Relaxed structures from a DFT study of interstitial C at the asymmetric 104° grain boundary (2 -3 5)/(-1 0 -1) in MnP-type NiSi

They can include metastable forms and reference structures, such as a clean host or a free molecule. Learned potentials proposed many of the starting structures, and made any amorphous part.

The boundary with its guests taken out again (160 Ni and 160 Si atoms), relaxed in r2SCAN:
320
Lattice="8.2657 0 -0.0077 -1.4951 15.2944 -0.0067 -1.376 7.5153 30.5739" pbc="T T T"
Si 2.777 13.961 0.034
Si 3.809 9.486 0.302
Ni 6.948 11.558 0.338
Ni 2.869 11.597 0.374
Si -0.267 15.29 0.498
Ni 0.709 13.202 0.63
Ni 4.886 13.266 0.658
Si 1.878 3.71 0.841
Si 0.902 8.21 0.8
Ni 0.943 5.827 0.906
Ni 5.035 5.777 0.874
Si 0.808 10.833 0.883
Ni 7.115 7.425 1.26
Ni 3.019 7.479 1.273
Si 7.321 2.391 1.377
Si 7.142 5.034 1.396
Si 6.221 9.55 1.375
Ni 1.782 15.263 1.708
Ni 5.969 15.331 1.75
Ni 5.265 1.633 1.928
Ni 1.186 1.708 1.938
Si 4.288 3.726 1.887
Si -1.319 13.244 1.862
Si 4.112 11.938 2.386
Si 3.902 14.579 2.358
Si 5.1 7.439 2.451
Ni 0.013 9.501 2.584
Ni 4.2 9.556 2.591
Si 2.154 6.164 2.936
Ni 2.051 11.167 2.902
Ni 6.23 11.218 2.919
Si 1.117 13.292 2.919
Si 3.205 1.668 3.144
Ni 6.332 3.696 3.083
Ni 2.251 3.784 3.096
Si 2.156 8.808 3.12
Ni 0.097 5.374 3.397
Ni 4.29 5.424 3.381
Si -0.762 7.51 3.569
Si 0.203 3.004 3.661
Si -1.017 15.659 3.715
Si 0.022 11.185 4.108
Ni 3.16 13.244 4.123
Ni -0.908 13.305 4.133
Si 5.658 1.67 4.196
Ni 5.16 14.891 4.328
Ni 1.056 14.953 4.47
Si 6.308 5.363 4.578
Ni 1.307 7.471 4.73
Ni 5.499 7.531 4.716
Si 5.443 9.91 4.654
Si 5.294 12.546 4.676
Si 3.466 4.076 5.088
Si 3.413 6.733 5.118
Ni -0.725 9.149 5.202
Ni 3.399 9.093 5.241
Si 2.416 11.218 5.211
Ni 3.6 1.74 5.345
Ni 7.731 1.66 5.339
Ni 1.391 3.336 5.702
Ni 5.564 3.323 5.722
Si 0.356 5.399 5.695
Si 3.144 14.942 5.677
Si 0.398 13.594 6.209
Si 0.074 16.37 6.15
Ni 4.474 11.189 6.35
Si 1.391 9.166 6.444
Ni 0.356 11.272 6.364
Ni 6.56 12.871 6.62
Si 5.723 15.093 6.595
Ni 2.44 5.411 6.703
Ni 6.561 5.448 6.807
Ni 2.502 12.884 6.813
Si 7.571 3.268 6.906
Si 6.743 7.811 6.907
Ni 4.625 7.049 7.019
Si 6.565 10.449 7.001
Ni 0.66 7.131 7.121
Si 4.552 1.885 7.362
Si 4.475 4.521 7.405
Si 4.105 9.263 7.73
Si 4.644 12.851 7.888
Ni 3.781 15.067 7.871
Si 1.81 3.678 8.103
Si 2.871 6.88 8.332
Si -0.207 15.401 8.291
Si 1.243 11.061 8.428
Si 1.786 14.206 8.676
Ni 2.063 8.959 8.829
Ni 6.193 9.044 8.839
Ni 3.408 11.239 8.778
Ni -0.854 11.716 8.758
Ni 6.075 14.325 8.786
Si 7.181 4.966 8.935
Si -0.042 7.988 9.036
Si 4.986 16.686 9.025
Ni -0.18 2.943 9.058
Ni 3.751 3.035 9.061
Ni 1.031 5.739 9.133
Ni 5.105 5.761 9.159
Ni 3.706 13.58 9.942
Ni 1.363 12.557 10.223
Ni 3.024 16.015 10.177
Ni 0.19 9.87 10.317
Si -0.734 13.433 10.332
Ni -1.189 15.969 10.295
Ni 5.905 3.645 10.432
Ni 4.314 9.631 10.409
Si 0.928 16.856 10.38
Ni 1.727 3.747 10.501
Ni 7.209 6.66 10.518
Ni 3.033 6.789 10.545
Si 6.328 10.751 10.512
Si 5.186 7.582 10.598
Si 3.834 4.635 10.689
Si 5.074 14.997 10.971
Si 2.198 8.889 11.141
Si 3.521 11.671 11.051
Si -0.349 2.777 11.292
Si 0.977 5.847 11.334
Si 2.343 14.202 11.675
Si 3.915 17.261 11.841
Si 6.794 5.013 12.004
Si -0.154 8.181 11.955
Si 1.166 11.119 11.969
Si 6.434 12.377 12.361
Si -0.292 15.46 12.372
Si 5.257 9.309 12.53
Ni 0.335 13.266 12.531
Si 2.617 3.231 12.553
Si 3.973 6.341 12.642
Ni 4.411 13.318 12.557
Ni 1.833 16.33 12.561
Ni -0.919 10.249 12.694
Ni 5.903 16.325 12.689
Ni 4.726 4.141 12.759
Ni 0.571 4.176 12.841
Ni 6.096 7.19 12.787
Ni 1.899 7.301 12.817
Ni 3.179 10.195 12.778
Ni -1.631 14.153 13.966
Ni 2.45 14.187 13.992
Ni -0.238 17.222 14.022
Ni 5.322 11.107 14.088
Ni 3.843 17.263 14.099
Ni 2.67 5.075 14.156
Ni 6.742 5.063 14.232
Ni -0.15 8.143 14.245
Ni 4.039 8.122 14.205
Ni 1.136 11.129 14.204
Si 3.256 12.041 14.236
Si 4.568 15.074 14.189
Si 5.964 18.153 14.254
Si 0.604 5.982 14.374
Si 1.974 9.004 14.44
Si 0.385 13.276 14.805
Si 1.768 16.33 14.83
Si 4.675 4.143 15.004
Si 6.063 7.22 15.04
Si -0.919 10.25 14.968
Si -0.697 15.573 15.537
Si 6.285 12.543 15.609
Si 0.691 18.65 15.572
Si 3.598 6.464 15.747
Si 4.981 9.518 15.771
Si 3.392 13.789 16.137
Si 4.762 16.811 16.202
Si -0.598 4.64 16.322
Si 2.11 10.753 16.341
Ni 5.516 14.651 16.331
Ni -1.376 17.731 16.344
Si 0.798 7.72 16.388
Ni 4.23 11.664 16.372
Ni 1.327 14.671 16.372
Ni 2.696 17.718 16.421
Ni 1.523 5.531 16.477
Ni 0.044 11.687 16.489
Ni 5.604 5.571 16.554
Ni 2.916 8.606 16.585
Ni 6.997 8.641 16.61
Ni 4.795 18.617 17.735
Ni 2.187 12.598 17.798
Ni 3.467 15.492 17.759
Ni -0.73 15.603 17.789
Ni 0.64 18.652 17.818
Ni -0.537 6.469 17.887
Ni 6.285 12.545 17.883
Si 1.393 16.453 17.934
Ni 3.533 6.464 18.015
Ni 0.955 9.476 18.02
Ni 5.031 9.527 18.045
Si 0.109 13.484 18.047
Si 2.749 19.562 18.023
Si 5.658 7.334 18.204
Si -1.068 10.417 18.215
Si 4.2 11.675 18.608
Si 5.52 14.613 18.622
Si -1.428 17.78 18.572
Si 1.451 5.533 18.736
Si 3.023 8.591 18.901
Si 4.389 16.947 19.242
Si 5.715 20.017 19.285
Si 3.168 13.905 19.435
Si 1.845 11.123 19.526
Si 0.292 7.796 19.605
Si 1.532 18.159 19.887
Si 0.18 15.211 19.979
Ni 2.334 16.004 20.032
Si -0.962 12.042 20.064
Ni -1.843 16.134 20.058
Ni 3.639 19.046 20.075
Ni -0.539 19.149 20.145
Si 4.438 5.938 20.197
Si 6.1 9.361 20.245
Ni 1.052 13.162 20.167
Ni 6.555 6.825 20.281
Ni 5.176 12.924 20.26
Ni 2.342 6.779 20.4
Ni 4.003 10.237 20.353
Ni 1.66 9.214 20.634
Ni 0.261 17.032 21.418
Ni 4.335 17.055 21.443
Si 5.408 14.805 21.54
Ni 1.615 19.758 21.515
Ni 5.546 19.85 21.519
Si 0.38 6.108 21.551
Si -1.815 17.828 21.642
Ni -0.827 13.749 21.738
Ni 3.303 13.834 21.748
Ni -0.709 8.468 21.791
Ni 6.22 11.077 21.819
Ni 1.958 11.554 21.798
Si 3.58 8.587 21.9
Si 4.123 11.733 22.149
Si 2.495 15.914 22.244
Si 5.573 7.393 22.285
Si 3.556 19.116 22.474
Ni 1.585 7.727 22.706
Si 0.722 9.942 22.688
Si 1.261 13.53 22.846
Si 0.891 18.272 23.172
Si 0.814 20.909 23.214
Ni 4.706 15.662 23.456
Si -1.199 12.344 23.576
Ni 0.741 15.745 23.558
Si -1.377 14.982 23.67
Si -2.205 19.526 23.67
Ni 2.864 9.91 23.764
Ni -1.195 17.346 23.77
Ni 2.926 17.382 23.874
Si -0.357 7.701 23.982
Ni -1.194 9.923 23.956
Si 3.975 13.628 24.132
Ni 5.01 11.521 24.212
Ni 0.892 11.604 24.227
Si 5.292 6.423 24.426
Si 4.968 9.2 24.368
Si 2.222 7.852 24.899
Si 5.01 17.395 24.881
Ni -0.198 19.471 24.854
Ni 3.975 19.457 24.875
Ni -2.365 21.134 25.238
Ni 1.766 21.053 25.232
Ni 1.967 13.701 25.335
Si 2.95 11.575 25.366
Ni 6.091 13.644 25.374
Si 1.953 16.061 25.459
Si 1.9 18.718 25.488
Ni 4.059 15.323 25.846
Si 0.072 10.248 25.901
Si -0.077 12.883 25.923
Ni -0.133 15.263 25.861
Si -0.942 17.43 25.998
Ni 4.31 7.84 26.106
Ni 0.206 7.903 26.249
Ni 6.274 9.489 26.443
Si -0.292 21.124 26.381
Ni 2.206 9.55 26.454
Si 5.344 11.609 26.469
Si 6.383 7.135 26.862
Si 5.163 19.79 26.916
Si 6.128 15.283 27.008
Ni 1.077 17.369 27.196
Ni 5.269 17.42 27.18
Si 2.161 21.126 27.433
Si 3.21 13.985 27.456
Ni 3.115 19.009 27.481
Ni -0.966 19.098 27.494
Si 3.212 16.629 27.64
Si 4.249 9.502 27.658
Ni -0.864 11.576 27.658
Ni 3.315 11.627 27.675
Ni 1.166 13.238 27.986
Ni 5.353 13.292 27.992
Si 0.266 15.354 28.126
Si 1.464 8.214 28.218
Si 1.254 10.855 28.191
Ni 4.18 21.086 28.639
Ni 0.101 21.161 28.649
Si 6.685 9.549 28.714
Si 1.078 19.068 28.69
Ni -0.603 7.463 28.827
Ni 3.584 7.531 28.868
Si -0.855 13.244 29.201
Si -1.776 17.76 29.18
Si -1.955 20.403 29.2
Ni 2.347 15.314 29.304
Ni -1.749 15.369 29.317
Si 4.558 11.96 29.694
Ni 0.331 17.016 29.702
Ni 4.423 16.967 29.67
Si 3.488 19.083 29.736
Si 4.464 14.584 29.777
Ni 0.48 9.528 29.918
Ni 4.657 9.591 29.947
Si 5.633 7.504 30.078
Ni -1.582 11.236 30.239
Ni 2.497 11.197 30.202
Si 1.557 13.308 30.274
Si 2.589 8.832 30.542
